Relaxed point defects in TaHfC2 (I41/amd)

Each is one defect in a periodic cell, named by the atoms that it adds and removes. Nearby atoms may have rearranged, and its site needn't be the most stable one. Unless it was free, the lattice is the bulk crystal's, which may come from another functional.

One interstitial H atom (C20HHf10Ta10), relaxed in r2SCAN with the lattice free:
41
Lattice="-2.259 -6.8183 -4.5483 4.5654 -9.0966 -9.1121 9.0739 4.5283 9.1037" pbc="T T T"
Ta 2.298 -13.657 -11.391
Hf 2.313 -11.383 -9.115
C 4.571 -11.37 -9.099
C 0.023 -9.097 -6.854
Hf 6.853 -9.074 -6.937
C 6.839 -11.374 -6.81
Hf 2.297 -9.103 -6.832
C 4.57 -9.094 -6.842
H 6.245 -9.76 -5.153
Hf 9.114 -9.113 -4.565
C 0.016 -6.817 -4.586
Ta 2.29 -6.797 -4.566
C 4.555 -6.823 -4.579
Ta 6.821 -6.778 -4.57
C 2.294 -4.559 -4.551
C 6.856 -9.051 -4.514
Hf 4.554 -6.828 -2.277
C 6.829 -6.84 -2.312
Hf 9.102 -6.844 -2.308
C 11.372 -6.842 -2.316
Ta 2.284 -4.561 -2.265
C 4.56 -4.558 -2.258
Ta 6.839 -4.554 -2.276
C 0.012 -4.549 -2.265
Ta 9.139 -4.713 0.03
C 2.276 -4.558 -0.022
Ta 4.543 -4.568 -0.003
C 6.827 -4.562 -0.027
C 11.367 -4.582 -0.026
Hf 2.281 -2.28 -0.021
C 4.539 -2.289 0.017
Hf 6.754 -2.261 0.025
Ta 4.528 -2.277 2.279
C 6.812 -2.284 2.288
Ta 9.091 -2.29 2.304
C 11.36 -2.3 2.273
C 4.542 -0.015 2.256
Ta 6.808 -2.304 4.534
Hf 9.073 -0.015 4.53
C 6.813 -0.01 4.563
Hf 9.079 2.253 6.81
